Relaxed structures from a DFT study of C on In's site at the coherent twin boundary on (111) in InP (F-43m); a rotation twin

They can include metastable forms, forms that only their symmetry keeps from distorting, and reference structures, such as a clean host or a free molecule. Many lattices were held, and may come from another functional. Learned potentials proposed many of the starting structures, and made any amorphous part.

A periodic cell with the fault and a point defect at one site (1 C, 119 In and 120 P atoms, charge +1), relaxed in r2SCAN:
240
Lattice="12.6145 -7.283 0 0 14.566 0 0 0 34.3467" pbc="T T T"
In 8.413 -0.006 0.02
In 6.313 3.636 0.001
In 0.004 7.274 0.001
In 4.208 7.277 0.02
In 6.31 10.918 0.001
P 10.513 -3.646 2.578
P 4.211 -0.005 2.578
P 8.413 -0.006 2.609
P 2.109 3.636 2.578
P 6.313 3.637 2.585
P 10.516 3.632 2.578
P 0.003 7.274 2.585
P 4.208 7.277 2.609
P 8.41 7.278 2.578
P 2.106 10.915 2.578
P 6.308 10.92 2.585
P 0.003 14.56 2.575
In 0.004 2.425 3.424
In 4.21 2.422 3.437
In 10.513 6.062 3.424
In 0.004 9.703 3.438
In 8.412 9.705 3.437
In 2.108 13.345 3.424
In 6.302 -1.223 3.455
In 10.522 -1.226 3.455
In 8.415 2.431 3.455
In 2.099 6.057 3.455
In 6.319 6.06 3.455
In 4.207 9.713 3.455
P 6.288 -1.222 6.043
P 10.53 -1.236 6.043
P 0.003 2.419 6.008
P 4.211 2.425 6.021
P 8.422 2.445 6.043
P 2.091 6.047 6.043
P 6.334 6.061 6.043
P 10.52 6.068 6.008
P 0.003 9.703 6.021
P 4.2 9.728 6.043
P 8.41 9.708 6.021
P 2.101 13.351 6.008
In 8.404 -2.427 6.877
In 2.103 1.209 6.86
In 6.319 1.216 6.877
In 10.517 1.2 6.878
In 0.004 4.812 6.94
In 4.218 4.856 6.877
In 8.447 4.871 6.94
In 2.105 8.483 6.877
In 6.303 8.499 6.877
In 10.519 8.491 6.859
In 0.003 12.138 6.86
In 4.174 12.154 6.939
P 10.501 -6.062 9.453
P 8.388 -2.418 9.465
P 2.122 1.22 9.453
P 6.335 1.229 9.465
P 10.52 1.183 9.465
P 4.236 4.865 9.465
P 2.104 8.466 9.465
P 6.289 8.512 9.465
P 0.004 12.119 9.454
P 4.124 -2.381 9.556
P 0.005 4.754 9.556
P 8.5 4.902 9.556
In 8.394 -4.846 10.297
In 6.284 -1.2 10.323
In 10.517 -1.248 10.323
In 4.229 2.437 10.297
In 8.442 2.441 10.323
In 2.107 6.035 10.323
In 6.339 6.083 10.323
In 0.004 9.686 10.297
In 4.182 9.724 10.323
In 1.991 -1.149 10.408
In 0.004 2.291 10.408
In 10.632 6.135 10.408
P 8.389 -4.84 12.87
P 10.529 -1.317 12.899
P 6.218 -1.172 12.899
P 4.238 2.442 12.87
P 8.5 2.488 12.899
P 2.098 5.965 12.899
P 6.408 6.111 12.899
P 0.006 9.679 12.871
P 4.127 9.771 12.899
P 1.636 -0.942 13.07
P 0.006 1.881 13.071
P 10.99 6.341 13.071
In 6.273 -3.619 13.732
C 0.005 -0.001 13.734
In 8.415 -0.001 13.729
In 6.353 3.663 13.733
In 0.006 7.237 13.733
In 4.211 7.282 13.728
In 10.551 -3.79 13.758
In 4.066 0.046 13.758
In 2.077 3.493 13.759
In 10.63 3.743 13.758
In 8.559 7.329 13.758
In 1.996 11.025 13.758
P 0.007 0 15.721
P 6.316 -3.642 16.301
P 10.527 -3.634 16.307
P 4.214 -0.011 16.308
P 8.417 0 16.296
P 2.101 3.648 16.308
P 6.313 3.641 16.301
P 10.509 3.645 16.308
P 0.007 7.284 16.301
P 4.212 7.283 16.296
P 8.415 7.272 16.308
P 2.12 10.928 16.308
In 10.567 -6.097 17.003
In 2.062 1.186 17.004
In 0.007 12.193 17.003
In 4.222 -2.434 17.177
In 8.412 -2.425 17.161
In 6.319 1.217 17.162
In 10.52 1.208 17.161
In 8.406 4.85 17.177
In 0.007 4.866 17.177
In 4.216 4.857 17.162
In 2.109 8.491 17.162
In 6.31 8.5 17.162
P 10.567 -6.097 19.606
P 2.062 1.186 19.606
P 0.007 12.193 19.606
P 4.214 -2.429 19.739
P 8.428 -2.43 19.727
P 6.307 1.205 19.727
P 10.516 1.224 19.727
P 0.008 4.857 19.739
P 4.201 4.853 19.727
P 8.414 4.853 19.739
P 2.113 8.507 19.727
P 6.322 8.488 19.727
In 8.458 -4.879 20.53
In 4.171 2.403 20.531
In 0.007 9.757 20.531
In 2.099 -1.208 20.56
In 6.321 -1.222 20.596
In 10.523 -1.205 20.596
In 0.007 2.415 20.56
In 8.407 2.425 20.596
In 2.106 6.078 20.596
In 6.308 6.061 20.596
In 10.53 6.074 20.56
In 4.222 9.708 20.596
P 8.436 -4.869 23.115
P 2.103 -1.213 23.134
P 0.006 2.419 23.134
P 4.191 2.415 23.115
P 10.524 6.071 23.133
P 0.006 9.732 23.115
P 6.317 -1.219 23.163
P 10.52 -1.212 23.163
P 8.412 2.425 23.163
P 2.108 6.072 23.163
P 6.311 6.064 23.163
P 4.216 9.708 23.164
In 6.333 -3.654 24.01
In 10.523 -3.648 24.015
In 0.006 -0.002 24.02
In 4.206 -0.004 24.014
In 8.416 -0.002 24.033
In 2.104 3.636 24.015
In 6.295 3.629 24.009
In 10.519 3.645 24.015
In 0.006 7.303 24.009
In 4.211 7.281 24.033
In 8.422 7.28 24.015
In 2.107 10.928 24.015
P 6.321 -3.65 26.595
P 10.519 -3.647 26.598
P 0.006 -0.004 26.601
P 4.21 -0.005 26.598
P 8.416 -0.004 26.61
P 2.108 3.636 26.598
P 6.306 3.633 26.594
P 10.519 3.639 26.598
P 0.006 7.287 26.594
P 4.211 7.279 26.61
P 8.418 7.279 26.598
P 2.108 10.922 26.598
In 8.419 -4.861 27.47
In 2.109 -1.218 27.464
In 6.313 -1.222 27.461
In 10.522 -1.217 27.461
In 0.006 2.423 27.464
In 4.208 2.421 27.469
In 8.414 2.427 27.461
In 2.105 6.065 27.461
In 6.315 6.061 27.461
In 10.519 6.065 27.464
In 0.007 9.71 27.469
In 4.214 9.709 27.461
P 6.311 -1.22 30.04
P 10.518 -1.221 30.04
P 0.005 2.421 30.042
P 4.212 2.422 30.046
P 8.415 2.423 30.04
P 2.107 6.062 30.04
P 6.314 6.063 30.04
P 10.517 6.063 30.042
P 0.005 9.703 30.046
P 4.21 9.706 30.04
P 8.414 9.705 30.047
P 2.108 13.346 30.042
In 8.414 -2.431 30.906
In 2.108 1.208 30.904
In 6.316 1.207 30.906
In 10.516 1.205 30.906
In 0.006 4.849 30.905
In 8.415 4.849 30.905
In 4.211 4.852 30.906
In 2.11 8.488 30.906
In 6.31 8.49 30.906
In 10.518 8.491 30.904
In 0.005 12.132 30.904
In 4.21 12.132 30.905
P 8.411 -2.43 33.489
P 2.107 1.208 33.484
P 6.316 1.207 33.489
P 10.513 1.203 33.489
P 0.004 4.848 33.485
P 8.414 4.849 33.485
P 4.211 4.853 33.488
P 2.108 8.486 33.489
P 6.306 8.49 33.489
P 10.515 8.491 33.484
P 0.004 12.13 33.484
P 4.209 12.131 33.485
In 10.514 -3.647 34.342
In 4.211 -0.006 34.342
In 2.109 3.636 34.342
In 10.516 3.632 34.342
In 8.411 7.277 34.342
In 2.107 10.916 34.342
In 0.004 14.559 34.34

A periodic cell with the fault and a point defect at one site (1 C, 119 In and 120 P atoms, charge +1), relaxed in r2SCAN:
240
Lattice="12.6145 -7.283 0 0 14.566 0 0 0 34.3467" pbc="T T T"
In 10.624 -3.743 0.018
C -0.001 0.001 -0.001
In 4.058 -0.047 0.018
In 1.988 3.54 0.018
In 10.542 3.791 0.018
In 8.554 7.236 0.019
In 2.069 11.074 0.018
P -0.001 0 1.986
P 6.305 -3.639 2.56
P 10.501 -3.644 2.567
P 4.206 0.011 2.567
P 8.409 0.001 2.555
P 2.111 3.638 2.567
P 6.308 3.643 2.56
P 10.519 3.635 2.567
P -0.001 7.282 2.56
P 4.204 7.284 2.555
P 8.407 7.295 2.567
P 2.094 10.919 2.567
In 2.054 -1.186 3.266
In -0.001 2.374 3.266
In 10.558 6.097 3.267
In 8.399 -4.848 3.434
In 6.311 -1.215 3.42
In 10.512 -1.207 3.42
In 4.214 2.434 3.434
In 8.404 2.426 3.42
In 2.101 6.075 3.42
In 6.302 6.068 3.42
In 0 9.7 3.434
In 4.209 9.709 3.42
P 2.055 -1.185 5.869
P 0 2.374 5.869
P 10.56 6.098 5.869
P 8.409 -4.853 5.994
P 6.301 -1.205 5.985
P 10.509 -1.221 5.985
P 4.206 2.429 5.995
P 8.42 2.431 5.985
P 2.106 6.061 5.984
P 6.314 6.078 5.985
P 0.001 9.711 5.994
P 4.195 9.714 5.985
In 10.523 -6.074 6.826
In 4.166 -2.403 6.793
In 2.092 1.209 6.826
In 0 4.811 6.793
In 8.45 4.88 6.793
In 0 12.152 6.826
In 8.401 -2.426 6.857
In 6.312 1.224 6.857
In 10.518 1.208 6.858
In 4.215 4.857 6.857
In 2.098 8.49 6.857
In 6.304 8.506 6.857
P 10.517 -6.07 9.407
P 4.188 -2.417 9.385
P 8.405 -2.425 9.431
P 2.1 1.213 9.407
P 6.312 1.219 9.432
P 10.515 1.211 9.432
P 0 4.836 9.384
P 4.21 4.858 9.431
P 8.428 4.867 9.385
P 2.101 8.493 9.431
P 6.305 8.502 9.432
P 0.001 12.144 9.407
In 8.415 -4.856 10.283
In 2.099 -1.21 10.286
In 6.293 -1.215 10.278
In 10.521 -1.224 10.278
In 0.001 2.424 10.285
In 4.202 2.427 10.283
In 8.416 2.442 10.278
In 2.094 6.058 10.278
In 6.322 6.069 10.278
In 10.517 6.073 10.285
In 0.001 9.717 10.283
In 4.199 9.725 10.278
P 8.413 -4.856 12.859
P 2.102 -1.213 12.86
P 6.303 -1.215 12.854
P 10.518 -1.216 12.855
P 0.001 2.428 12.859
P 4.203 2.427 12.859
P 8.41 2.434 12.855
P 2.098 6.067 12.854
P 6.313 6.068 12.855
P 10.513 6.07 12.86
P 0.001 9.715 12.859
P 4.205 9.717 12.855
In 6.31 -3.642 13.724
In 10.513 -3.641 13.727
In 0.001 0.001 13.726
In 4.205 0 13.727
In 8.41 0.001 13.71
In 2.102 3.642 13.727
In 6.306 3.641 13.724
In 10.512 3.643 13.727
In 0.001 7.286 13.724
In 4.205 7.284 13.71
In 8.411 7.284 13.727
In 2.103 10.926 13.727
P 6.309 -3.642 16.303
P 10.512 -3.642 16.305
P 0 0 16.304
P 4.205 0 16.305
P 8.41 0 16.293
P 2.102 3.641 16.305
P 6.305 3.64 16.303
P 10.511 3.641 16.305
P 0 7.285 16.303
P 4.205 7.283 16.293
P 8.409 7.283 16.305
P 2.102 10.924 16.305
In 10.512 -6.07 17.167
In 4.205 -2.429 17.166
In 8.41 -2.425 17.166
In 2.102 1.213 17.167
In 6.309 1.211 17.166
In 10.509 1.213 17.166
In 0 4.857 17.165
In 4.204 4.858 17.166
In 8.407 4.854 17.166
In 2.105 8.495 17.166
In 6.305 8.495 17.166
In -0.001 12.138 17.167
P 8.41 -2.426 19.748
P 12.613 -2.428 19.746
P 2.1 1.212 19.747
P 6.307 1.21 19.748
P 10.507 1.213 19.748
P 4.201 4.857 19.748
P 8.407 4.853 19.746
P 12.613 4.855 19.748
P 2.104 8.496 19.748
P 6.304 8.493 19.748
P 10.511 8.495 19.747
P 4.204 12.136 19.746
In 12.613 -4.855 20.606
In 6.305 -1.219 20.612
In 10.513 -1.214 20.612
In 4.203 2.426 20.602
In 8.405 2.428 20.612
In 12.613 2.426 20.603
In 2.097 6.069 20.612
In 6.306 6.065 20.612
In 10.508 6.067 20.606
In 4.206 9.711 20.612
In 8.407 9.71 20.602
In 2.102 13.349 20.607
P 12.612 -4.853 23.189
P 6.303 -1.223 23.196
P 10.516 -1.213 23.196
P 4.198 2.424 23.185
P 8.401 2.431 23.196
P 12.612 2.43 23.185
P 2.093 6.07 23.196
P 6.306 6.06 23.196
P 10.506 6.065 23.189
P 4.208 9.714 23.196
P 8.411 9.707 23.185
P 2.103 13.349 23.19
In 8.407 -0.002 24.042
In 4.202 7.281 24.042
In 12.612 7.281 24.037
In 10.507 -3.643 24.053
In 4.203 0 24.053
In 12.612 0.013 24.068
In 2.102 3.64 24.053
In 6.291 3.632 24.069
In 10.51 3.638 24.054
In 8.406 7.283 24.054
In 2.099 10.921 24.053
In 6.317 10.915 24.068
P 10.509 -3.636 26.647
P 4.208 -0.006 26.646
P 8.407 -0.001 26.629
P 2.099 3.647 26.646
P 10.502 3.637 26.647
P 4.202 7.282 26.629
P 8.4 7.277 26.647
P 12.611 7.281 26.628
P 2.106 10.92 26.647
P 12.611 0.04 26.666
P 6.268 3.619 26.666
P 6.34 10.902 26.666
In 12.612 -4.857 27.474
In 6.316 -1.226 27.488
In 10.513 -1.2 27.488
In 8.391 2.422 27.488
In 2.096 6.083 27.488
In 6.292 6.057 27.488
In 10.509 6.068 27.475
In 4.217 9.705 27.488
In 2.099 13.351 27.475
In 4.163 2.404 27.552
In 12.612 2.471 27.553
In 8.446 9.687 27.552
P 12.612 -4.839 30.061
P 6.329 -1.23 30.069
P 10.51 -1.186 30.069
P 8.382 2.413 30.069
P 2.099 6.097 30.069
P 6.28 6.054 30.069
P 10.494 6.06 30.062
P 4.228 9.697 30.069
P 2.114 13.343 30.062
P 4.119 2.379 30.162
P 12.612 2.524 30.162
P 8.491 9.662 30.162
In 8.434 -2.443 30.931
In 12.612 -2.404 30.9
In 6.278 1.198 30.931
In 10.51 1.245 30.931
In 4.175 4.84 30.931
In 8.386 4.842 30.901
In 2.101 8.527 30.931
In 6.332 8.481 30.931
In 4.223 12.126 30.9
In 1.985 1.147 31.015
In 12.612 4.988 31.016
In 10.625 8.43 31.016
P 8.492 -2.488 33.506
P 4.23 -2.443 33.474
P 12.612 -2.396 33.474
P 6.21 1.171 33.506
P 10.521 1.318 33.506
P 4.119 4.794 33.506
P 8.38 4.84 33.475
P 6.401 8.454 33.506
P 2.091 8.6 33.506
P 10.983 -6.342 33.68
P 1.628 0.941 33.679
P 12.613 5.401 33.68
In 6.346 -3.664 34.339
In 8.408 0.001 34.335
In 6.266 3.619 34.339
In -0.001 7.329 34.339
In 4.204 7.283 34.335
